Relaxed point defects in Zr3ReN6 (Cmc21)

Each is one defect in a periodic cell, named by the atoms that it adds and removes. Nearby atoms may have rearranged, and its site needn't be the most stable one. Unless it was free, the lattice is the bulk crystal's, which may come from another functional.

One N vacancy (N47Re8Zr24), relaxed in r2SCAN:
79
Lattice="-8.6018 0 5.3118 -17.2036 0 0 0 -10.8745 0" pbc="T T T"
Zr -17.187 -9.812 0.011
Zr -8.691 -9.818 0.02
Zr -12.867 -4.431 0.012
Zr -4.256 -4.428 0.028
Zr -5.986 -0.921 0.208
Zr -10.178 -6.461 0.283
Zr -15.57 -6.392 0.313
Zr -6.987 -6.391 0.28
Zr -1.621 -6.415 0.327
Zr -11.229 -1.054 0.292
Zr -2.615 -0.992 0.286
Re -12.86 -8.688 0.433
Re -4.36 -8.664 0.425
Zr -14.549 -0.924 0.364
Re -8.562 -3.259 0.461
Re -17.154 -3.225 0.478
N -12.793 -10.42 1.045
N -4.342 -10.392 1.104
N -14.274 -7.902 1.23
N -17.196 -7.775 1.159
N -17.182 -4.956 1.222
N -8.58 -5 1.197
N -5.751 -7.973 1.314
N -2.951 -7.917 1.268
N -8.584 -7.779 1.284
N -18.56 -2.48 1.313
N -7.167 -2.493 1.283
N -12.875 -2.312 1.3
N -4.264 -2.299 1.289
N -11.501 -7.941 1.359
N -9.96 -2.537 1.351
N -15.783 -2.449 1.352
N -10.024 -10.701 1.514
N -7.229 -10.678 1.513
N -18.592 -10.623 1.505
N -15.802 -10.572 1.487
N -14.265 -5.178 1.501
N -11.492 -5.206 1.476
N -5.649 -5.202 1.51
N -2.874 -5.193 1.501
Zr -21.473 -6.427 2.674
Zr -12.87 -6.401 2.654
Zr -8.591 -1.011 2.68
Zr -17.158 -0.941 2.666
Zr -11.289 -9.881 2.942
Zr -5.963 -9.868 2.941
Zr -15.088 -9.181 2.948
Zr -10.194 -4.475 2.942
Zr -19.778 -9.816 3.019
Re -17.221 -7.623 3.028
Zr -18.79 -4.46 2.997
Zr -15.537 -4.471 3.01
Zr -6.922 -4.454 2.986
Re -8.632 -7.593 3.108
Re -21.49 -2.176 3.111
Re -12.861 -2.183 3.141
N -21.474 -0.442 3.774
N -13.078 -8.555 3.891
N -21.488 -8.524 3.909
N -7.223 -8.367 3.927
N -10.039 -8.339 3.938
N -17.078 -5.897 3.898
N -8.561 -5.862 3.877
N -17.177 -3.057 3.939
N -12.736 -0.522 3.878
N -8.575 -3.065 3.954
N -11.49 -2.981 3.992
N -22.881 -2.918 3.976
N -20.093 -2.926 3.985
N -14.296 -2.861 4.003
N -15.797 -10.84 4.147
N -18.55 -8.39 4.108
N -20.093 -5.656 4.139
N -11.479 -5.665 4.146
N -18.568 -0.252 4.146
N -22.854 -5.662 4.156
N -14.206 -5.635 4.163
N -9.954 -0.175 4.151
N -7.185 -0.209 4.169
